Relaxed surfaces of YAlZn11 (Imm2)

Miller indices refer to the conventional cell with roughly a = 5.2 Å, b = 8.7 Å, c = 8.7 Å. A slab's termination, or an adsorbate's site, needn't be the most stable one. Unless it was free, the lattice is the bulk crystal's, which may come from another functional.

A (110) slab (3 Al, 3 Y and 33 Zn atoms), relaxed in r2SCAN with the first 15 atoms held:
39
Lattice="6.7033 0 0 1.0167 6.6258 0 0 0 28.3558" pbc="T T F"
Zn 5.496 4.712 11.798
Zn 2.031 1.736 12.104
Zn 3.37 5.757 12.746
Zn 4.453 0.603 12.754
Zn 6.226 2.455 12.762
Zn 1.273 4.308 12.754
Zn 3.7 3.169 13.403
Zn 0.233 0.196 13.71
Al 2.676 0.655 14.981
Zn 5.23 1.601 14.984
Zn 1.019 2.585 14.981
Zn 2.37 4.899 14.977
Y 5.723 4.915 14.981
Zn 3.5 2.999 16.252
Zn 0.035 0.023 16.558
Zn 3.824 3.288 8.075
Zn 4.39 0.738 8.327
Zn 1.408 4.212 8.327
Zn 3.269 5.812 8.343
Zn 6.263 2.339 8.353
Zn 1.996 1.698 8.843
Zn 5.693 4.872 8.829
Zn 0.517 3.24 10.532
Zn 4.294 6.611 10.524
Y 7.696 6.607 10.483
Al 4.605 2.306 10.616
Zn 2.946 4.237 10.64
Zn 4.268 0.745 17.226
Zn 6.006 2.653 17.217
Zn 1.369 4.09 17.196
Zn 3.537 5.528 17.215
Zn 1.775 1.531 17.608
Zn 5.95 5.116 18.271
Y 3.717 3.189 19.314
Zn 5.806 0.976 19.356
Al 1.799 5.598 19.353
Zn 7.101 3.346 19.608
Zn 4.384 6.554 19.607
Zn 1.46 1.285 20.264

A (110) slab (6 Al, 6 Y and 66 Zn atoms), relaxed in r2SCAN with the first 30 atoms held:
78
Lattice="6.7033 0 0 -2.0333 13.2515 0 0 0 28.6624" pbc="T T F"
Zn 4.474 1.908 12.104
Zn 3.458 8.534 12.104
Zn 1.008 4.882 12.411
Zn -0.009 11.508 12.411
Zn 2.354 0.844 13.068
Zn 0.254 2.315 13.06
Zn 5.185 4.168 13.052
Zn 3.434 6.021 13.06
Zn 1.338 7.47 13.068
Zn -0.762 8.941 13.06
Zn 4.168 10.794 13.052
Zn 2.418 12.646 13.06
Zn 2.677 3.449 13.71
Zn 1.66 10.075 13.71
Zn -0.788 6.425 14.016
Zn -1.805 13.051 14.016
Zn 1.359 1.699 15.291
Y 4.709 1.715 15.287
Al 0.036 4.08 15.287
Zn 4.185 5.026 15.284
Zn 1.693 6.011 15.287
Zn 0.342 8.325 15.291
Y 3.692 8.34 15.287
Al -0.98 10.706 15.287
Zn 3.169 11.652 15.284
Zn 0.677 12.637 15.287
Zn 2.479 3.621 16.558
Zn 1.462 10.247 16.558
Zn -0.988 6.595 16.865
Zn -2.005 13.221 16.865
Zn 5.636 6.663 7.992
Zn 2.769 3.315 8.392
Zn 1.848 10.013 8.393
Zn 0.364 2.399 8.637
Zn 5.175 4.205 8.563
Zn 3.288 5.834 8.554
Zn 1.293 7.479 8.592
Zn -0.591 9.113 8.551
Zn 2.359 12.52 8.642
Zn 2.228 0.787 8.663
Zn 4.225 10.927 8.657
Zn 0.886 4.961 8.818
Zn 3.704 8.346 8.992
Zn 4.647 1.744 9.176
Zn -0.039 11.548 9.179
Y 6.679 0.027 10.801
Zn -0.525 3.434 10.809
Zn 2.264 6.597 10.801
Zn 5.148 9.977 10.817
Zn 1.243 13.239 10.843
Zn 3.653 4.353 10.891
Y 5.661 6.65 10.926
Al 0.95 9.033 10.894
Al 1.961 2.437 10.955
Zn 2.589 10.985 10.975
Zn 2.524 1.095 17.499
Zn 0.361 2.528 17.514
Zn 4.979 3.962 17.537
Zn 3.224 5.895 17.492
Zn 1.48 7.72 17.537
Zn -0.631 9.196 17.54
Zn 3.959 10.6 17.503
Zn 2.179 12.486 17.508
Zn 0.764 5.105 17.922
Zn -0.356 11.808 18.338
Zn 4.957 1.479 18.614
Zn 3.954 8.145 18.567
Zn 0.848 0.952 19.591
Y 2.693 3.412 19.616
Al 4.785 5.704 19.646
Y 1.737 10.033 19.607
Zn -0.218 7.716 19.735
Al 3.795 12.297 19.684
Zn 3.261 0.01 19.865
Zn 6.152 3.264 19.912
Zn 2.337 6.749 19.889
Zn 5.153 10.024 19.878
Zn 0.463 5.381 20.567

A (101) slab (3 Al, 3 Y and 33 Zn atoms), relaxed in r2SCAN with the first 15 atoms held:
39
Lattice="6.7033 0 0 -0.9791 6.6314 0 0 0 28.3329" pbc="T T F"
Zn 4.453 1.942 11.782
Zn 1.019 4.907 12.1
Zn 2.353 0.847 12.764
Zn 0.233 2.283 12.764
Zn 5.23 4.18 12.764
Zn 3.5 6.067 12.764
Al 2.676 3.477 13.397
Zn -0.723 6.41 13.744
Zn 1.353 1.71 14.994
Y 4.706 1.724 14.986
Zn 0.035 4.069 14.99
Zn 4.23 5.043 14.994
Zn 1.704 6.003 14.99
Zn 2.458 3.665 16.233
Zn -0.977 6.63 16.551
Zn 2.796 3.373 8.109
Zn 0.39 2.435 8.341
Zn 3.373 5.89 8.341
Zn 2.21 0.803 8.353
Zn 5.253 4.328 8.353
Zn 0.97 4.949 8.806
Al 4.633 1.787 8.923
Y 6.676 0.024 10.494
Zn 1.954 2.405 10.634
Zn -0.478 3.412 10.552
Zn 3.631 4.347 10.634
Zn 2.279 6.606 10.552
Zn 2.537 1.148 17.221
Zn 0.354 2.534 17.225
Zn 4.959 3.954 17.221
Zn 3.269 5.911 17.225
Al 0.744 5.144 17.666
Zn 4.947 1.516 18.337
Zn 0.798 1.041 19.349
Y 2.697 3.458 19.326
Zn 4.811 5.69 19.349
Zn 3.332 0.086 19.606
Zn 6.126 3.323 19.606
Zn 0.434 5.411 20.327

A (010) slab (3 Al, 3 Y and 33 Zn atoms), relaxed in r2SCAN with the first 13 atoms held:
39
Lattice="5.1726 0 0 0 8.7315 0 0 0 27.163" pbc="T T F"
Al 2.586 1.246 12.03
Zn 0 2.443 12.03
Y 2.586 4.363 12.03
Zn 0 6.292 12.03
Zn 2.586 7.433 12.03
Zn 0 0.005 13.308
Zn 0 4.369 13.911
Zn 1.29 2.192 14.231
Zn 3.882 2.192 14.231
Zn 1.296 6.557 14.209
Zn 3.877 6.557 14.209
Zn 2.586 0.003 14.53
Zn 2.586 4.371 15.133
Zn 2.586 1.864 7.48
Al 0 5.644 7.535
Zn 2.586 6.907 7.496
Zn 0 3.078 7.563
Y 0 0.012 7.746
Zn 2.586 4.373 8.783
Zn 2.586 0.005 9.52
Zn 1.304 2.205 9.786
Zn 3.868 2.205 9.786
Zn 1.302 6.539 9.804
Zn 3.87 6.539 9.804
Zn 0 4.376 10.154
Zn 0 0.007 10.768
Y 0 0.005 16.335
Zn 0 3.061 16.41
Al 0 5.626 16.407
Zn 2.586 6.851 16.44
Zn 2.586 1.891 16.451
Zn 2.586 8.73 18.431
Zn 1.278 2.169 18.683
Zn 3.895 2.169 18.683
Zn 1.281 6.549 18.685
Zn 3.892 6.549 18.685
Zn 0 4.348 18.798
Zn 2.586 4.354 18.949
Zn 0 8.728 19.277

A (001) slab (3 Al, 3 Y and 33 Zn atoms), relaxed in r2SCAN with the first 13 atoms held:
39
Lattice="5.1726 0 0 0 8.7603 0 0 0 27.101" pbc="T T F"
Zn 2.586 1.277 12.023
Zn 0 2.5 12.022
Y 2.586 4.38 12.016
Zn 0 6.261 12.022
Zn 2.586 7.483 12.023
Al 0 0 13.264
Zn 0 4.38 13.944
Zn 1.296 2.201 14.21
Zn 3.877 2.201 14.21
Zn 1.296 6.559 14.21
Zn 3.877 6.559 14.21
Zn 2.586 0 14.461
Zn 2.586 4.38 15.085
Zn 2.586 1.836 7.467
Zn 2.586 6.925 7.467
Zn 0 3.069 7.6
Zn 0 5.691 7.6
Y 0 0 7.727
Al 2.586 4.38 8.566
Zn 2.586 0 9.533
Zn 1.312 2.203 9.81
Zn 3.861 2.203 9.81
Zn 1.312 6.557 9.81
Zn 3.861 6.557 9.81
Zn 0 4.38 10.128
Zn 0 0 10.719
Y 0 0 16.29
Zn 2.586 1.896 16.436
Zn 0 3.082 16.377
Zn 0 5.678 16.377
Zn 2.586 6.864 16.436
Al 2.586 4.38 17.878
Zn 2.586 0 18.437
Zn 1.269 2.175 18.689
Zn 3.904 2.175 18.689
Zn 0 4.38 18.741
Zn 1.269 6.585 18.689
Zn 3.904 6.585 18.689
Zn 0 0 19.259
